Relaxed structures from a DFT study of the fcc Cu(111) / Lu-terminated C15 Al2Lu(111) junction

They can include metastable forms and reference structures, such as a clean host or a free molecule. Learned potentials proposed many of the starting structures, and made any amorphous part.

The stack (Al27Cu61Lu18), relaxed in r2SCAN under constraints:
106
Lattice="9.2756 0 0 -4.6378 8.0329 0 0 0 33" pbc="T T F"
Cu 5.351 0.206 6.5
Cu 2.854 0.824 6.5
Cu 0.357 1.442 6.5
Cu 7.135 2.06 6.5
Cu 4.638 2.678 6.5
Cu 2.141 3.296 6.5
Cu -0.357 3.913 6.5
Cu 6.422 4.531 6.5
Cu 3.924 5.149 6.5
Cu 1.427 5.767 6.5
Cu -1.07 6.385 6.5
Cu -3.568 7.003 6.5
Cu 3.211 7.621 6.5
Cu 1.427 0.412 8.539
Cu 8.205 1.03 8.539
Cu 5.708 1.648 8.539
Cu 3.211 2.266 8.539
Cu 0.714 2.884 8.539
Cu -1.784 3.502 8.539
Cu 4.995 4.119 8.539
Cu 2.497 4.737 8.539
Cu 0 5.355 8.539
Cu -2.497 5.973 8.539
Cu 4.281 6.591 8.539
Cu 1.784 7.209 8.539
Cu -0.714 7.827 8.539
Cu 0.036 0.036 10.545
Cu 4.294 1.177 10.546
Cu -1.486 4.951 10.548
Cu 6.809 0.626 10.573
Cu 1.824 1.865 10.567
Cu -0.746 2.491 10.574
Cu 6.053 3.051 10.577
Cu 3.571 3.704 10.583
Cu 1.063 4.313 10.583
Cu 5.31 5.586 10.565
Cu 2.845 6.181 10.582
Cu 0.345 6.746 10.565
Cu -2.143 7.409 10.559
Cu 5.454 0.088 12.537
Cu 0.39 1.588 12.538
Cu 6.262 4.496 12.544
Cu 2.883 0.752 12.629
Cu 4.579 2.531 12.558
Cu -0.463 4.022 12.559
Cu -1.148 6.382 12.632
Cu -3.536 7.063 12.625
Cu 3.355 7.652 12.556
Cu 2.107 3.353 12.663
Cu 3.876 5.094 12.663
Cu 1.488 5.754 12.658
Cu 7.122 2.06 12.866
Cu 0.122 0.567 14.607
Cu 4.742 0.847 14.609
Cu 2.423 1.989 14.646
Cu 0.239 3.139 14.626
Cu 5.021 3.547 14.631
Cu -1.972 4.723 14.612
Cu 4.938 6.013 14.642
Cu 0.171 6.171 14.645
Cu 2.263 7.483 14.63
Lu 2.512 4.725 15.569
Lu -2.126 7.401 15.762
Lu 7.15 2.042 15.867
Al 4.046 2.123 16.517
Al -0.512 4.696 16.516
Al 3.997 7.354 16.511
Lu 0.98 2.03 17.162
Lu 5.615 4.74 17.165
Lu 0.948 7.399 17.164
Al 3.289 0.716 18.796
Al 7.923 0.699 18.797
Al 5.601 2.05 18.797
Al -1.344 3.388 18.799
Al 3.29 3.385 18.81
Al 0.968 4.721 18.807
Al -1.345 6.056 18.795
Al 3.285 6.065 18.808
Al -3.677 7.398 18.792
Lu 0.97 2.045 20.474
Lu 5.606 4.725 20.475
Lu 0.968 7.399 20.474
Al 7.155 2.045 21.042
Al 2.517 4.724 21.048
Al -2.121 7.401 21.041
Lu 4.062 2.044 21.623
Lu -0.579 4.722 21.623
Lu 4.06 7.403 21.623
Al 1.74 0.707 23.3
Al 6.378 0.707 23.3
Al -0.579 2.046 23.3
Al 1.74 3.385 23.3
Al 6.378 3.385 23.3
Al 4.059 4.723 23.3
Al -2.898 6.062 23.3
Al 1.74 6.062 23.3
Al -0.579 7.401 23.3
Lu 4.059 2.046 24.977
Lu -0.579 4.723 24.977
Lu 4.059 7.401 24.977
Al 0.967 2.046 25.544
Al 5.605 4.723 25.544
Al 0.967 7.401 25.544
Lu 7.151 2.046 26.111
Lu 2.513 4.723 26.111
Lu -2.125 7.401 26.111

The stack (Al27Cu61Lu18), relaxed in r2SCAN under constraints:
106
Lattice="9.2756 0 0 -4.6378 8.0329 0 0 0 33" pbc="T T F"
Cu 5.351 0.206 6.5
Cu 2.854 0.824 6.5
Cu 0.357 1.442 6.5
Cu 7.135 2.06 6.5
Cu 4.638 2.678 6.5
Cu 2.141 3.296 6.5
Cu -0.357 3.913 6.5
Cu 6.422 4.531 6.5
Cu 3.924 5.149 6.5
Cu 1.427 5.767 6.5
Cu -1.07 6.385 6.5
Cu -3.568 7.003 6.5
Cu 3.211 7.621 6.5
Cu 1.427 0.412 8.539
Cu 8.205 1.03 8.539
Cu 5.708 1.648 8.539
Cu 3.211 2.266 8.539
Cu 0.714 2.884 8.539
Cu -1.784 3.502 8.539
Cu 4.995 4.119 8.539
Cu 2.497 4.737 8.539
Cu 0 5.355 8.539
Cu -2.497 5.973 8.539
Cu 4.281 6.591 8.539
Cu 1.784 7.209 8.539
Cu -0.714 7.827 8.539
Cu 6.714 0.631 10.532
Cu 9.266 -0.001 10.578
Cu 4.24 1.268 10.566
Cu 1.769 1.855 10.588
Cu -0.726 2.43 10.569
Cu 6.053 3.097 10.559
Cu 3.597 3.744 10.559
Cu 1.095 4.325 10.585
Cu -1.419 4.889 10.551
Cu 5.39 5.581 10.563
Cu 2.824 6.194 10.573
Cu 0.348 6.747 10.565
Cu -2.131 7.414 10.579
Cu 5.194 0.136 12.519
Cu 3.983 5.307 12.544
Cu 3.088 7.741 12.533
Cu 2.804 0.782 12.646
Cu 7.04 2.063 12.596
Cu 4.674 2.737 12.649
Cu 2.278 3.306 12.579
Cu -0.287 3.817 12.558
Cu 6.44 4.487 12.643
Cu -1.11 6.253 12.561
Cu -3.602 7.094 12.644
Cu 0.389 1.448 12.689
Cu 1.444 5.741 12.862
Cu 6.081 0.584 14.608
Cu 3.664 1.846 14.646
Cu -1.001 1.985 14.644
Cu 1.097 3.287 14.634
Cu 3.5 4.411 14.622
Cu -1.084 4.648 14.607
Cu 5.841 5.768 14.638
Cu 3.675 6.947 14.64
Cu -0.848 7.398 14.617
Lu 1.292 0.508 15.582
Lu 5.93 3.197 15.765
Lu 1.29 5.896 15.86
Al 7.55 0.497 16.504
Al 2.78 3.16 16.537
Al -1.805 5.948 16.502
Lu 4.396 0.544 17.157
Lu -0.263 3.202 17.165
Lu 4.401 5.86 17.169
Al -0.247 0.52 18.804
Al 2.069 1.864 18.816
Al 6.716 1.856 18.792
Al 4.384 3.197 18.798
Al -2.562 4.547 18.794
Al 2.07 4.533 18.805
Al -0.253 5.884 18.793
Al -2.563 7.217 18.803
Al 2.078 7.222 18.794
Lu 4.392 0.522 20.473
Lu -0.247 3.198 20.476
Lu 4.395 5.877 20.475
Al 1.303 0.519 21.047
Al 5.943 3.198 21.041
Al 1.303 5.878 21.042
Lu 7.483 0.519 21.622
Lu 2.848 3.2 21.624
Lu -1.788 5.874 21.622
Al 2.847 0.519 23.3
Al 0.528 1.858 23.3
Al 5.166 1.858 23.3
Al -1.791 3.197 23.3
Al 0.528 4.536 23.3
Al 5.166 4.536 23.3
Al 2.847 5.875 23.3
Al -4.109 7.214 23.3
Al 0.528 7.214 23.3
Lu 7.485 0.519 24.978
Lu 2.847 3.197 24.978
Lu -1.791 5.875 24.978
Al 4.393 0.519 25.544
Al -0.245 3.197 25.544
Al 4.393 5.875 25.544
Lu 1.301 0.519 26.111
Lu 5.939 3.197 26.111
Lu 1.301 5.875 26.111

The stack (Al27Cu61Lu18), relaxed in r2SCAN under constraints:
106
Lattice="9.2756 0 0 -4.6378 8.0329 0 0 0 33" pbc="T T F"
Cu 5.351 0.206 6.5
Cu 2.854 0.824 6.5
Cu 0.357 1.442 6.5
Cu 7.135 2.06 6.5
Cu 4.638 2.678 6.5
Cu 2.141 3.296 6.5
Cu -0.357 3.913 6.5
Cu 6.422 4.531 6.5
Cu 3.924 5.149 6.5
Cu 1.427 5.767 6.5
Cu -1.07 6.385 6.5
Cu -3.568 7.003 6.5
Cu 3.211 7.621 6.5
Cu 1.427 0.412 8.539
Cu 8.205 1.03 8.539
Cu 5.708 1.648 8.539
Cu 3.211 2.266 8.539
Cu 0.714 2.884 8.539
Cu -1.784 3.502 8.539
Cu 4.995 4.119 8.539
Cu 2.497 4.737 8.539
Cu 0 5.355 8.539
Cu -2.497 5.973 8.539
Cu 4.281 6.591 8.539
Cu 1.784 7.209 8.539
Cu -0.714 7.827 8.539
Cu -2.204 7.426 10.514
Cu 9.248 0.032 10.571
Cu 6.761 0.627 10.593
Cu 4.269 1.205 10.574
Cu 1.765 1.874 10.564
Cu -0.689 2.499 10.576
Cu 6.076 3.083 10.597
Cu 3.565 3.667 10.561
Cu 1.107 4.353 10.562
Cu -1.454 4.942 10.564
Cu 5.346 5.503 10.56
Cu 2.874 6.189 10.572
Cu 0.355 6.813 10.56
Cu -0.271 4.066 12.55
Cu -1.167 6.485 12.476
Cu -3.691 6.891 12.519
Cu 2.747 0.805 12.559
Cu 7.253 2.081 12.605
Cu 4.646 2.612 12.581
Cu 3.893 5.053 12.576
Cu 1.41 5.9 12.608
Cu 3.172 7.626 12.622
Cu 5.352 0.242 12.733
Cu 0.396 1.476 12.681
Cu 2.134 3.275 12.674
Cu 6.452 4.493 12.841
Cu 8.426 0.815 14.647
Cu 3.862 0.939 14.646
Cu 5.982 2.215 14.639
Cu -0.987 3.4 14.643
Cu 3.778 3.545 14.619
Cu 1.384 4.669 14.634
Cu 3.941 6.328 14.611
Cu -3.088 7.669 14.614
Cu -0.761 5.922 14.673
Lu 1.472 7.478 15.642
Lu 1.468 2.157 15.798
Lu 6.103 4.868 15.829
Al 3.017 4.883 16.495
Al -1.565 7.493 16.49
Al 7.607 2.122 16.561
Lu 4.562 2.159 17.169
Lu -0.064 4.813 17.178
Lu 4.57 7.528 17.154
Al 2.257 0.809 18.793
Al 6.885 0.816 18.822
Al -0.075 2.149 18.808
Al 2.256 3.499 18.798
Al 6.885 3.487 18.815
Al 4.564 4.836 18.794
Al -2.384 6.176 18.792
Al 2.252 6.168 18.798
Al -0.071 7.506 18.801
Lu 4.57 2.15 20.48
Lu -0.065 4.829 20.479
Lu 4.571 7.506 20.474
Al 1.486 2.149 21.044
Al 6.119 4.831 21.045
Al 1.48 7.502 21.048
Lu 7.665 2.149 21.628
Lu 3.028 4.825 21.623
Lu -1.613 7.503 21.623
Al 0.708 0.808 23.303
Al 5.345 0.808 23.303
Al 3.027 2.147 23.303
Al 0.708 3.485 23.303
Al 5.345 3.485 23.303
Al -1.611 4.824 23.303
Al 0.708 6.163 23.303
Al 5.345 6.163 23.303
Al 3.027 7.502 23.303
Lu 7.664 2.147 24.98
Lu 3.027 4.824 24.98
Lu -1.611 7.502 24.98
Al 4.572 2.147 25.547
Al -0.065 4.824 25.547
Al 4.572 7.502 25.547
Lu 1.481 2.147 26.114
Lu 6.118 4.824 26.114
Lu 1.481 7.502 26.114

The stack (Al27Cu60Lu18), relaxed in r2SCAN under constraints:
105
Lattice="9.2756 0 0 -4.6378 8.0329 0 0 0 33" pbc="T T F"
Cu 5.351 0.206 6.5
Cu 2.854 0.824 6.5
Cu 0.357 1.442 6.5
Cu 7.135 2.06 6.5
Cu 4.638 2.678 6.5
Cu 2.141 3.296 6.5
Cu -0.357 3.913 6.5
Cu 6.422 4.531 6.5
Cu 3.924 5.149 6.5
Cu 1.427 5.767 6.5
Cu -1.07 6.385 6.5
Cu -3.568 7.003 6.5
Cu 3.211 7.621 6.5
Cu 1.427 0.412 8.539
Cu 8.205 1.03 8.539
Cu 5.708 1.648 8.539
Cu 3.211 2.266 8.539
Cu 0.714 2.884 8.539
Cu -1.784 3.502 8.539
Cu 4.995 4.119 8.539
Cu 2.497 4.737 8.539
Cu 0 5.355 8.539
Cu -2.497 5.973 8.539
Cu 4.281 6.591 8.539
Cu 1.784 7.209 8.539
Cu -0.714 7.827 8.539
Cu 9.232 0.016 10.54
Cu 1.794 1.81 10.54
Cu -0.721 2.49 10.549
Cu 1.08 4.269 10.55
Cu 6.778 0.625 10.573
Cu 4.306 1.245 10.566
Cu 6.051 3.113 10.562
Cu 3.593 3.725 10.623
Cu -1.412 4.938 10.57
Cu 5.304 5.588 10.564
Cu 2.866 6.183 10.613
Cu 0.352 6.768 10.561
Cu -2.139 7.384 10.563
Cu 2.926 0.786 12.546
Cu 0.312 1.457 12.548
Cu 6.376 4.684 12.527
Cu 1.425 5.618 12.521
Cu -3.688 7.111 12.543
Cu 5.364 0.121 12.568
Cu 7.138 2.149 12.557
Cu 2.221 3.143 12.572
Cu 4.708 2.659 12.73
Cu -0.358 3.933 12.683
Cu -1.068 6.346 12.67
Cu 3.154 7.648 12.733
Cu 3.879 5.137 12.914
Cu 1.639 1.005 14.55
Cu 6.3 1.143 14.579
Cu -0.701 2.402 14.592
Cu 6.368 3.612 14.597
Cu 1.638 4.137 14.595
Cu -2.814 6.393 14.571
Cu 1.65 6.637 14.586
Cu -0.72 7.859 14.597
Lu 3.91 2.536 15.557
Lu 4.004 7.754 15.613
Lu -0.662 5.133 15.733
Al 0.913 2.492 16.406
Al 5.501 5.109 16.396
Al 0.852 7.865 16.501
Lu 7.06 2.448 17.099
Lu 2.396 5.176 17.104
Lu -2.221 7.829 17.076
Al 0.106 1.135 18.717
Al 4.735 1.135 18.749
Al 2.413 2.476 18.712
Al 0.098 3.8 18.719
Al 4.73 3.816 18.718
Al -2.234 5.142 18.705
Al 0.093 6.497 18.738
Al 4.734 6.481 18.705
Al 2.412 7.828 18.742
Lu 7.055 2.468 20.4
Lu 2.418 5.149 20.392
Lu -2.225 7.829 20.39
Al 3.963 2.476 20.968
Al -0.678 5.145 20.965
Al 3.972 7.825 20.965
Lu 0.87 2.472 21.548
Lu 5.508 5.149 21.55
Lu 0.868 7.824 21.554
Al 3.187 1.132 23.224
Al 7.825 1.132 23.224
Al 5.506 2.471 23.224
Al -1.451 3.81 23.224
Al 3.187 3.81 23.224
Al 0.868 5.149 23.224
Al -1.451 6.487 23.224
Al 3.187 6.487 23.224
Al -3.77 7.826 23.224
Lu 0.868 2.471 24.901
Lu 5.506 5.149 24.901
Lu 0.868 7.826 24.901
Al 7.052 2.471 25.468
Al 2.414 5.149 25.468
Al -2.224 7.826 25.468
Lu 3.96 2.471 26.035
Lu -0.678 5.149 26.035
Lu 3.96 7.826 26.035

The stack (Al27Cu62Lu18), relaxed in r2SCAN under constraints:
107
Lattice="9.2756 0 0 -4.6378 8.0329 0 0 0 33" pbc="T T F"
Cu 5.351 0.206 6.5
Cu 2.854 0.824 6.5
Cu 0.357 1.442 6.5
Cu 7.135 2.06 6.5
Cu 4.638 2.678 6.5
Cu 2.141 3.296 6.5
Cu -0.357 3.913 6.5
Cu 6.422 4.531 6.5
Cu 3.924 5.149 6.5
Cu 1.427 5.767 6.5
Cu -1.07 6.385 6.5
Cu -3.568 7.003 6.5
Cu 3.211 7.621 6.5
Cu 1.427 0.412 8.539
Cu 8.205 1.03 8.539
Cu 5.708 1.648 8.539
Cu 3.211 2.266 8.539
Cu 0.714 2.884 8.539
Cu -1.784 3.502 8.539
Cu 4.995 4.119 8.539
Cu 2.497 4.737 8.539
Cu 0 5.355 8.539
Cu -2.497 5.973 8.539
Cu 4.281 6.591 8.539
Cu 1.784 7.209 8.539
Cu -0.714 7.827 8.539
Cu 6.796 0.643 10.547
Cu 4.245 1.271 10.53
Cu 1.744 1.852 10.546
Cu -1.414 4.908 10.547
Cu 0.403 6.803 10.531
Cu -2.162 7.364 10.53
Cu -0.718 2.469 10.616
Cu 6.036 3.071 10.601
Cu 3.558 3.706 10.582
Cu 1.068 4.351 10.6
Cu 5.349 5.55 10.581
Cu 2.856 6.178 10.581
Cu -4.618 8.013 10.601
Cu 5.283 0.321 12.467
Cu 2.781 0.71 12.463
Cu -0.945 6.383 12.464
Cu 2.095 3.246 12.576
Cu 6.478 4.517 12.577
Cu 3.919 5.148 12.593
Cu 3.183 7.677 12.577
Cu 0.352 1.379 12.674
Cu 7.076 2.086 12.674
Cu -0.31 3.947 12.675
Cu 4.593 2.733 12.789
Cu 1.49 5.77 12.788
Cu -3.601 6.941 12.791
Cu 2.89 1.816 14.491
Cu -1.952 5.92 14.493
Cu 1.54 7.697 14.497
Cu -0.725 7.826 14.535
Cu 8.085 1.119 14.693
Cu 0.678 2.731 14.696
Cu -1.65 3.544 14.693
Cu 2.952 4.146 14.683
Cu 5.272 4.814 14.687
Cu 3.534 6.487 14.684
Lu 5.402 2.259 15.764
Lu 0.681 5.301 15.771
Lu -3.598 7.868 15.773
Al 2.315 2.591 16.641
Al -2.34 5.03 16.642
Al 2.509 7.813 16.643
Lu -0.714 2.466 17.239
Lu 3.925 5.145 17.244
Lu -0.711 7.823 17.287
Al 1.607 1.135 18.867
Al 6.249 1.121 18.868
Al 3.919 2.47 18.869
Al 1.601 3.811 18.914
Al 6.238 3.799 18.916
Al -0.721 5.141 18.865
Al -3.033 6.474 18.871
Al 1.611 6.485 18.87
Al 3.933 7.82 18.911
Lu -0.714 7.82 20.549
Lu -0.714 2.464 20.558
Lu 3.924 5.142 20.563
Al 5.468 2.459 21.131
Al 0.832 5.148 21.13
Al -3.797 7.82 21.13
Lu 2.378 2.462 21.708
Lu -2.258 5.143 21.709
Lu 2.376 7.82 21.708
Al 0.057 1.125 23.386
Al 4.695 1.125 23.386
Al 7.014 2.464 23.386
Al 0.057 3.803 23.386
Al 4.695 3.803 23.386
Al 2.376 5.142 23.386
Al 0.057 6.48 23.386
Al 4.695 6.48 23.386
Al -2.262 7.819 23.386
Lu 2.376 2.464 25.063
Lu -2.262 5.142 25.063
Lu 2.376 7.819 25.063
Al -0.716 2.464 25.63
Al 3.922 5.142 25.63
Al -0.716 7.819 25.63
Lu 5.468 2.464 26.197
Lu 0.83 5.142 26.197
Lu -3.808 7.819 26.197

The stack (Al27Cu62Lu18), relaxed in r2SCAN under constraints:
107
Lattice="9.2756 0 0 -4.6378 8.0329 0 0 0 33" pbc="T T F"
Cu 5.351 0.206 6.5
Cu 2.854 0.824 6.5
Cu 0.357 1.442 6.5
Cu 7.135 2.06 6.5
Cu 4.638 2.678 6.5
Cu 2.141 3.296 6.5
Cu -0.357 3.913 6.5
Cu 6.422 4.531 6.5
Cu 3.924 5.149 6.5
Cu 1.427 5.767 6.5
Cu -1.07 6.385 6.5
Cu -3.568 7.003 6.5
Cu 3.211 7.621 6.5
Cu 1.427 0.412 8.539
Cu 8.205 1.03 8.539
Cu 5.708 1.648 8.539
Cu 3.211 2.266 8.539
Cu 0.714 2.884 8.539
Cu -1.784 3.502 8.539
Cu 4.995 4.119 8.539
Cu 2.497 4.737 8.539
Cu 0 5.355 8.539
Cu -2.497 5.973 8.539
Cu 4.281 6.591 8.539
Cu 1.784 7.209 8.539
Cu -0.714 7.827 8.539
Cu 5.345 5.557 10.496
Cu 9.224 0.025 10.556
Cu 6.778 0.616 10.594
Cu 4.271 1.234 10.593
Cu 1.755 1.833 10.573
Cu -0.719 2.497 10.573
Cu 6.041 3.071 10.568
Cu 3.563 3.648 10.558
Cu 1.094 4.31 10.573
Cu -1.383 4.966 10.555
Cu 2.849 6.198 10.571
Cu 0.352 6.787 10.594
Cu -2.124 7.4 10.57
Cu 6.479 4.575 12.458
Cu 3.921 5.067 12.47
Cu -3.647 7.034 12.462
Cu 5.342 0.205 12.589
Cu 2.789 0.829 12.591
Cu 0.289 1.419 12.647
Cu 7.162 2.107 12.59
Cu 2.178 3.252 12.642
Cu -0.347 3.977 12.641
Cu 1.444 5.719 12.591
Cu 4.673 2.642 12.826
Cu -1.072 6.436 12.83
Cu 3.153 7.605 12.826
Cu 5.355 5.56 14.315
Cu 3.949 0.508 14.67
Cu 6.297 1.265 14.662
Cu 1.659 1.786 14.661
Cu -0.72 2.63 14.662
Cu 6.404 3.581 14.65
Cu 1.201 4.277 14.661
Cu 3.113 5.669 14.663
Cu 1.14 6.892 14.666
Cu -2.751 7.473 14.657
Lu 8.551 0.102 15.807
Lu 3.854 3.059 15.79
Lu -1.002 5.535 15.806
Al 0.712 2.9 16.644
Al 5.342 5.581 16.631
Al 5.347 0.221 16.668
Lu 2.302 0.277 17.264
Lu 6.922 2.837 17.265
Lu 2.192 5.584 17.268
Al 6.895 0.21 18.908
Al -0.048 1.557 18.904
Al 4.588 1.563 18.912
Al 2.256 2.911 18.902
Al -0.071 4.227 18.903
Al 4.574 4.24 18.869
Al -2.38 5.572 18.865
Al -0.069 6.923 18.911
Al 4.58 6.916 18.87
Lu 2.262 0.224 20.565
Lu 6.898 2.892 20.565
Lu 2.253 5.576 20.566
Al 8.451 0.214 21.139
Al 3.809 2.905 21.139
Al -0.839 5.573 21.139
Lu 5.35 0.219 21.725
Lu 0.712 2.897 21.722
Lu 5.351 5.575 21.704
Al 0.711 0.22 23.394
Al 3.03 1.559 23.394
Al 7.668 1.559 23.394
Al 5.349 2.897 23.394
Al -1.608 4.236 23.394
Al 3.03 4.236 23.394
Al 0.711 5.575 23.394
Al -1.608 6.914 23.394
Al 3.03 6.914 23.394
Lu 5.349 0.22 25.072
Lu 0.711 2.897 25.072
Lu 5.349 5.575 25.072
Al 2.257 0.22 25.638
Al 6.895 2.897 25.638
Al 2.257 5.575 25.638
Lu 8.441 0.22 26.205
Lu 3.803 2.897 26.205
Lu -0.835 5.575 26.205

The stack (Al27Cu63Lu18), relaxed in r2SCAN under constraints:
108
Lattice="9.2756 0 0 -4.6378 8.0329 0 0 0 33" pbc="T T F"
Cu 5.351 0.206 6.5
Cu 2.854 0.824 6.5
Cu 0.357 1.442 6.5
Cu 7.135 2.06 6.5
Cu 4.638 2.678 6.5
Cu 2.141 3.296 6.5
Cu -0.357 3.913 6.5
Cu 6.422 4.531 6.5
Cu 3.924 5.149 6.5
Cu 1.427 5.767 6.5
Cu -1.07 6.385 6.5
Cu -3.568 7.003 6.5
Cu 3.211 7.621 6.5
Cu 1.427 0.412 8.539
Cu 8.205 1.03 8.539
Cu 5.708 1.648 8.539
Cu 3.211 2.266 8.539
Cu 0.714 2.884 8.539
Cu -1.784 3.502 8.539
Cu 4.995 4.119 8.539
Cu 2.497 4.737 8.539
Cu 0 5.355 8.539
Cu -2.497 5.973 8.539
Cu 4.281 6.591 8.539
Cu 1.784 7.209 8.539
Cu -0.714 7.827 8.539
Cu 1.78 1.876 10.545
Cu 4.648 8.005 10.546
Cu 6.784 0.602 10.579
Cu 4.29 1.241 10.569
Cu -0.731 2.476 10.577
Cu 6.055 3.066 10.594
Cu 3.578 3.703 10.592
Cu 1.053 4.327 10.562
Cu -1.443 4.929 10.568
Cu 5.353 5.545 10.59
Cu 2.879 6.159 10.558
Cu 0.35 6.799 10.554
Cu -2.157 7.427 10.556
Cu 0.348 1.393 12.518
Cu 1.482 5.797 12.541
Cu -1.113 6.401 12.537
Cu 5.327 0.22 12.616
Cu 2.841 0.886 12.552
Cu 7.109 2.016 12.645
Cu 2.136 3.347 12.592
Cu -0.375 3.955 12.644
Cu 6.403 4.481 12.638
Cu 3.285 7.603 12.584
Cu 4.643 2.652 12.705
Cu 3.931 5.156 12.681
Cu -3.569 6.932 12.66
Cu 1.457 0.366 14.543
Cu 0.683 2.735 14.487
Cu 0.114 5.655 14.522
Cu 1.91 7.333 14.518
Cu -0.855 7.851 14.564
Cu 8.24 1.017 14.662
Cu 3.077 2.376 14.689
Cu -1.809 3.374 14.683
Cu 4.925 4.125 14.714
Cu -2.358 5.823 14.699
Cu 2.448 4.812 14.751
Lu 5.372 1.535 15.828
Lu 4.58 6.67 15.936
Lu 0.165 4.104 16.594
Al 1.778 1.467 16.666
Al 6.414 4.239 16.725
Al 1.687 6.647 16.747
Lu 3.364 4.001 17.337
Lu -1.359 6.885 17.267
Lu 8.017 1.39 17.431
Al 1.009 0.073 18.993
Al 5.647 0.089 18.984
Al 3.325 1.413 19.013
Al 5.657 2.758 18.987
Al 5.625 5.444 19.007
Al 3.314 6.749 18.988
Al 1.014 2.74 19.08
Al -1.351 4.123 19.104
Al 0.988 5.457 19.092
Lu 7.957 1.41 20.696
Lu 3.325 4.084 20.686
Lu -1.332 6.799 20.682
Al 4.872 1.418 21.254
Al 0.223 4.101 21.296
Al 4.86 6.771 21.256
Lu 1.767 1.425 21.842
Lu 6.412 4.098 21.836
Lu 1.769 6.772 21.83
Al 4.088 0.081 23.522
Al 8.726 0.081 23.522
Al 6.407 1.42 23.522
Al -0.55 2.759 23.522
Al 4.088 2.759 23.522
Al 1.769 4.098 23.522
Al -0.55 5.437 23.522
Al 4.088 5.437 23.522
Al -2.868 6.776 23.522
Lu 1.769 1.42 25.199
Lu 6.407 4.098 25.199
Lu 1.769 6.776 25.199
Al 7.953 1.42 25.766
Al 3.315 4.098 25.766
Al -1.323 6.776 25.766
Lu 4.861 1.42 26.333
Lu 0.223 4.098 26.333
Lu 4.861 6.776 26.333

One of the parted halves (Cu65), relaxed in r2SCAN with the first 26 atoms held:
65
Lattice="9.2756 0 0 -4.6378 8.0329 0 0 0 33" pbc="T T F"
Cu 5.351 0.206 6.5
Cu 2.854 0.824 6.5
Cu 0.357 1.442 6.5
Cu 7.135 2.06 6.5
Cu 4.638 2.678 6.5
Cu 2.141 3.296 6.5
Cu -0.357 3.913 6.5
Cu 6.422 4.531 6.5
Cu 3.924 5.149 6.5
Cu 1.427 5.767 6.5
Cu -1.07 6.385 6.5
Cu -3.568 7.003 6.5
Cu 3.211 7.621 6.5
Cu 1.427 0.412 8.539
Cu 8.205 1.03 8.539
Cu 5.708 1.648 8.539
Cu 3.211 2.266 8.539
Cu 0.714 2.884 8.539
Cu -1.784 3.502 8.539
Cu 4.995 4.119 8.539
Cu 2.497 4.737 8.539
Cu 0 5.355 8.539
Cu -2.497 5.973 8.539
Cu 4.281 6.591 8.539
Cu 1.784 7.209 8.539
Cu -0.714 7.827 8.539
Cu 0 0.003 10.566
Cu 6.776 0.621 10.566
Cu 4.281 1.24 10.566
Cu 1.782 1.858 10.568
Cu -0.716 2.476 10.566
Cu 6.064 3.092 10.566
Cu 3.568 3.711 10.567
Cu 1.07 4.328 10.566
Cu -1.428 4.945 10.567
Cu 5.35 5.565 10.567
Cu 2.852 6.182 10.567
Cu 0.356 6.802 10.566
Cu -2.141 7.418 10.566
Cu 5.347 0.212 12.595
Cu 2.851 0.832 12.597
Cu 0.353 1.447 12.596
Cu 7.133 2.067 12.595
Cu 4.637 2.684 12.596
Cu 2.139 3.304 12.596
Cu -0.358 3.92 12.595
Cu 6.418 4.537 12.596
Cu 3.921 5.157 12.596
Cu 1.425 5.774 12.596
Cu -1.071 6.391 12.595
Cu -3.569 7.009 12.595
Cu 3.21 7.628 12.596
Cu 1.425 0.421 14.604
Cu 8.202 1.038 14.604
Cu 5.706 1.655 14.602
Cu 3.205 2.275 14.604
Cu 0.713 2.892 14.604
Cu -1.787 3.51 14.602
Cu 4.99 4.127 14.604
Cu 2.493 4.746 14.605
Cu -0.003 5.363 14.603
Cu -2.503 5.979 14.603
Cu 4.279 6.599 14.603
Cu 1.781 7.217 14.602
Cu -0.718 7.833 14.602

One of the parted halves (Al27Lu18), relaxed in r2SCAN with the first 18 atoms held:
45
Lattice="9.2756 0 0 -4.6378 8.0329 0 0 0 33" pbc="T T F"
Al 1.74 0.707 23.3
Al 6.378 0.707 23.3
Al -0.579 2.046 23.3
Al 1.74 3.385 23.3
Al 6.378 3.385 23.3
Al 4.059 4.723 23.3
Al -2.898 6.062 23.3
Al 1.74 6.062 23.3
Al -0.579 7.401 23.3
Lu 4.059 2.046 24.977
Lu -0.579 4.723 24.977
Lu 4.059 7.401 24.977
Al 0.967 2.046 25.544
Al 5.605 4.723 25.544
Al 0.967 7.401 25.544
Lu 7.151 2.046 26.111
Lu 2.513 4.723 26.111
Lu -2.125 7.401 26.111
Lu 7.153 2.047 16.102
Lu 2.514 4.723 16.101
Lu -2.123 7.401 16.1
Al 4.061 2.046 16.38
Al -0.577 4.724 16.382
Al 4.059 7.402 16.379
Lu 0.974 2.045 17.195
Lu 5.612 4.725 17.194
Lu 0.974 7.402 17.194
Al 3.295 0.714 18.793
Al 7.933 0.701 18.793
Al 5.6 2.046 18.794
Al -1.343 3.392 18.794
Al 3.295 3.378 18.793
Al 0.963 4.724 18.794
Al -1.343 6.056 18.793
Al 3.295 6.069 18.793
Al -3.675 7.401 18.793
Lu 0.97 2.045 20.491
Lu 5.608 4.724 20.491
Lu 0.971 7.401 20.491
Al 7.152 2.046 21.049
Al 2.514 4.724 21.048
Al -2.124 7.401 21.048
Lu 4.059 2.046 21.618
Lu -0.579 4.723 21.618
Lu 4.059 7.401 21.617
